Relaxed structures from a DFT study of an adlayer of atomic Cl on Co(0001)

They can include metastable forms and reference structures, such as a clean host or a free molecule. Learned potentials proposed many of the starting structures, and made any amorphous part.

A slab (Cl9Co64, net moment 107.3 μB), relaxed in rev-vdW-DF2 with the first 32 atoms held:
73
Lattice="9.913 0 0 -4.9565 8.5849 0 0 0 22.5" pbc="T T F"
Co 0 1.431 6
Co 2.478 1.431 6
Co 4.957 1.431 6
Co 7.435 1.431 6
Co -1.239 3.577 6
Co 1.239 3.577 6
Co 3.717 3.577 6
Co 6.196 3.577 6
Co -2.478 5.723 6
Co 0 5.723 6
Co 2.478 5.723 6
Co 4.957 5.723 6
Co -3.717 7.87 6
Co -1.239 7.87 6
Co 1.239 7.87 6
Co 3.717 7.87 6
Co 1.239 0.715 8.001
Co 3.717 0.715 8.001
Co 6.196 0.715 8.001
Co 8.674 0.715 8.001
Co 0 2.862 8.001
Co 2.478 2.862 8.001
Co 4.957 2.862 8.001
Co 7.435 2.862 8.001
Co -1.239 5.008 8.001
Co 1.239 5.008 8.001
Co 3.717 5.008 8.001
Co 6.196 5.008 8.001
Co -2.478 7.154 8.001
Co 0 7.154 8.001
Co 2.478 7.154 8.001
Co 4.957 7.154 8.001
Co 2.47 1.438 10.026
Co 4.957 1.441 9.95
Co 7.441 1.439 10.023
Co 3.697 3.592 10.05
Co 6.212 3.592 10.048
Co -2.493 5.717 10.005
Co -0.002 5.734 9.997
Co 2.488 5.718 10.005
Co -3.735 7.886 10.038
Co -1.221 7.856 9.977
Co 1.22 7.859 9.977
Co 3.73 7.886 10.035
Co 0 1.454 10.125
Co -1.232 3.55 10.078
Co 1.227 3.551 10.08
Co 4.953 5.729 10.141
Co 3.757 0.691 11.856
Co 6.158 0.692 11.858
Co 4.957 2.856 11.892
Co -1.237 5.007 11.901
Co 1.235 5.007 11.903
Co -2.456 7.159 11.874
Co 2.457 7.16 11.877
Co 1.264 0.712 12.045
Co 8.651 0.715 12.035
Co 0.001 7.135 12.035
Co 2.513 2.837 12.098
Co 7.397 2.835 12.097
Co 3.692 5.016 12.132
Co 6.221 5.015 12.132
Co 4.956 7.187 12.131
Co -0.002 2.901 12.367
Cl -3.366 6.728 13.85
Cl -0.005 1.104 13.929
Cl 3.115 1.227 13.86
Cl 6.786 1.232 13.867
Cl -1.562 3.984 13.883
Cl 1.562 3.983 13.885
Cl 4.954 3.967 13.856
Cl 3.364 6.729 13.853
Cl 0.001 6.979 14.175

A slab (Cl12Co64, net moment 107.9 μB), relaxed in rev-vdW-DF2 with the first 32 atoms held:
76
Lattice="9.913 0 0 -4.9565 8.5849 0 0 0 22.5" pbc="T T F"
Co 0 1.431 6
Co 2.478 1.431 6
Co 4.957 1.431 6
Co 7.435 1.431 6
Co -1.239 3.577 6
Co 1.239 3.577 6
Co 3.717 3.577 6
Co 6.196 3.577 6
Co -2.478 5.723 6
Co 0 5.723 6
Co 2.478 5.723 6
Co 4.957 5.723 6
Co -3.717 7.87 6
Co -1.239 7.87 6
Co 1.239 7.87 6
Co 3.717 7.87 6
Co 1.239 0.715 8.001
Co 3.717 0.715 8.001
Co 6.196 0.715 8.001
Co 8.674 0.715 8.001
Co 0 2.862 8.001
Co 2.478 2.862 8.001
Co 4.957 2.862 8.001
Co 7.435 2.862 8.001
Co -1.239 5.008 8.001
Co 1.239 5.008 8.001
Co 3.717 5.008 8.001
Co 6.196 5.008 8.001
Co -2.478 7.154 8.001
Co 0 7.154 8.001
Co 2.478 7.154 8.001
Co 4.957 7.154 8.001
Co 2.478 1.431 9.988
Co 7.435 1.431 9.988
Co 0 1.453 10.038
Co 4.957 1.453 10.038
Co -1.222 3.567 10.039
Co 1.221 3.566 10.038
Co 3.735 3.567 10.039
Co 6.177 3.566 10.037
Co -2.478 5.745 10.038
Co 0 5.723 9.989
Co 2.478 5.745 10.038
Co 4.956 5.724 9.988
Co -3.7 7.86 10.04
Co -1.258 7.859 10.038
Co 1.257 7.859 10.039
Co 3.699 7.859 10.038
Co 1.226 0.707 11.972
Co 3.731 0.707 11.967
Co 6.182 0.707 11.971
Co 8.688 0.707 11.967
Co 2.479 2.877 11.972
Co 7.436 2.877 11.97
Co -1.252 5 11.971
Co 1.253 5 11.968
Co 3.704 5 11.971
Co 6.21 4.999 11.967
Co 0.001 7.169 11.971
Co 4.957 7.17 11.971
Co -0.001 2.862 12.159
Co 4.956 2.862 12.157
Co -2.479 7.154 12.156
Co 2.477 7.154 12.158
Cl -0.001 0 13.706
Cl 4.956 0 13.705
Cl 2.477 1.431 13.674
Cl 7.434 1.431 13.672
Cl -2.479 4.293 13.704
Cl 2.478 4.293 13.705
Cl -0.001 5.723 13.673
Cl 4.955 5.724 13.672
Cl -0.002 2.863 14.516
Cl 4.956 2.862 14.515
Cl -2.479 7.155 14.514
Cl 2.475 7.155 14.515

A slab (Cl13Co64, net moment 107 μB), relaxed in rev-vdW-DF2 with the first 32 atoms held:
77
Lattice="9.913 0 0 -4.9565 8.5849 0 0 0 22.5" pbc="T T F"
Co 0 1.431 6
Co 2.478 1.431 6
Co 4.957 1.431 6
Co 7.435 1.431 6
Co -1.239 3.577 6
Co 1.239 3.577 6
Co 3.717 3.577 6
Co 6.196 3.577 6
Co -2.478 5.723 6
Co 0 5.723 6
Co 2.478 5.723 6
Co 4.957 5.723 6
Co -3.717 7.87 6
Co -1.239 7.87 6
Co 1.239 7.87 6
Co 3.717 7.87 6
Co 1.239 0.715 8.001
Co 3.717 0.715 8.001
Co 6.196 0.715 8.001
Co 8.674 0.715 8.001
Co 0 2.862 8.001
Co 2.478 2.862 8.001
Co 4.957 2.862 8.001
Co 7.435 2.862 8.001
Co -1.239 5.008 8.001
Co 1.239 5.008 8.001
Co 3.717 5.008 8.001
Co 6.196 5.008 8.001
Co -2.478 7.154 8.001
Co 0 7.154 8.001
Co 2.478 7.154 8.001
Co 4.957 7.154 8.001
Co 0.011 1.422 10
Co 2.461 1.423 9.969
Co 4.958 1.433 10.006
Co 1.237 3.598 10.001
Co 3.721 3.596 10.003
Co -2.478 5.71 10.035
Co 4.959 5.705 10.046
Co -3.729 7.881 9.981
Co -1.228 7.87 9.965
Co 3.691 7.856 10.025
Co 7.412 1.453 10.059
Co -1.258 3.582 10.069
Co 6.215 3.59 10.084
Co 0.004 5.712 10.054
Co 1.26 7.88 10.082
Co 2.476 5.738 10.154
Co 3.68 0.712 11.873
Co 8.676 0.724 11.896
Co 0.014 2.844 11.907
Co 2.479 2.831 11.854
Co 4.954 2.876 11.929
Co 0.002 7.147 11.933
Co -2.476 7.189 11.857
Co 4.953 7.162 11.893
Co 1.253 0.694 12.002
Co 6.107 0.729 12.095
Co -1.226 5.028 12.083
Co 1.249 4.978 12.129
Co 3.726 4.988 12.118
Co 6.193 5.046 12.105
Co 7.434 2.842 12.195
Co 2.505 7.22 12.395
Cl 7.578 0.628 13.846
Cl -0.849 3.539 13.811
Cl 2.548 3.774 13.834
Cl -2.412 6.249 13.817
Cl 4.405 0.725 13.9
Cl 5.895 3.548 13.866
Cl 0.89 6.433 13.914
Cl 4.204 6.475 13.899
Cl 0.881 0.895 14.133
Cl 1.834 0.04 16
Cl 6.318 1.691 16.749
Cl -1.566 2.716 16.806
Cl 0.45 3.777 16.76

A slab (Cl13Co64, net moment 107.3 μB), relaxed in rev-vdW-DF2 with the first 32 atoms held:
77
Lattice="9.913 0 0 -4.9565 8.5849 0 0 0 22.5" pbc="T T F"
Co 0 1.431 6
Co 2.478 1.431 6
Co 4.957 1.431 6
Co 7.435 1.431 6
Co -1.239 3.577 6
Co 1.239 3.577 6
Co 3.717 3.577 6
Co 6.196 3.577 6
Co -2.478 5.723 6
Co 0 5.723 6
Co 2.478 5.723 6
Co 4.957 5.723 6
Co -3.717 7.87 6
Co -1.239 7.87 6
Co 1.239 7.87 6
Co 3.717 7.87 6
Co 1.239 0.715 8.001
Co 3.717 0.715 8.001
Co 6.196 0.715 8.001
Co 8.674 0.715 8.001
Co 0 2.862 8.001
Co 2.478 2.862 8.001
Co 4.957 2.862 8.001
Co 7.435 2.862 8.001
Co -1.239 5.008 8.001
Co 1.239 5.008 8.001
Co 3.717 5.008 8.001
Co 6.196 5.008 8.001
Co -2.478 7.154 8.001
Co 0 7.154 8.001
Co 2.478 7.154 8.001
Co 4.957 7.154 8.001
Co 2.495 1.447 10.046
Co -1.227 3.571 10.005
Co 3.707 3.571 10.004
Co 6.196 3.589 10
Co -2.497 5.711 9.979
Co 0.013 5.744 10.043
Co 2.462 5.733 10.022
Co 4.977 5.713 9.98
Co -3.722 7.879 9.953
Co -1.233 7.878 10.026
Co 3.712 7.877 10.021
Co -0.021 1.445 10.055
Co 4.966 1.407 10.081
Co 7.425 1.402 10.078
Co 1.236 3.582 10.139
Co 1.224 7.894 10.112
Co 1.248 0.71 11.893
Co 4.963 2.865 11.906
Co 7.437 2.856 11.899
Co -1.26 5.008 11.878
Co 3.739 5.024 11.869
Co -2.52 7.132 11.852
Co 4.987 7.13 11.871
Co 6.199 4.989 12.047
Co 2.477 7.162 11.974
Co 3.689 0.704 12.09
Co 8.719 0.67 12.118
Co -0.019 2.868 12.139
Co 2.513 2.877 12.12
Co 1.244 5.043 12.129
Co -0.039 7.149 12.077
Co 6.206 0.754 12.367
Cl 1.286 1.834 13.845
Cl -0.337 4.578 13.849
Cl 2.854 4.593 13.847
Cl -1.806 7.647 13.845
Cl 4.663 1.833 13.893
Cl 7.782 1.844 13.884
Cl 1.308 7.534 13.914
Cl 4.471 7.712 13.9
Cl 6.219 4.837 14.191
Cl 3.136 6.465 17.042
Cl -0.107 2.252 17.112
Cl 0.926 3.998 17.143
Cl 2.646 8.417 17.131
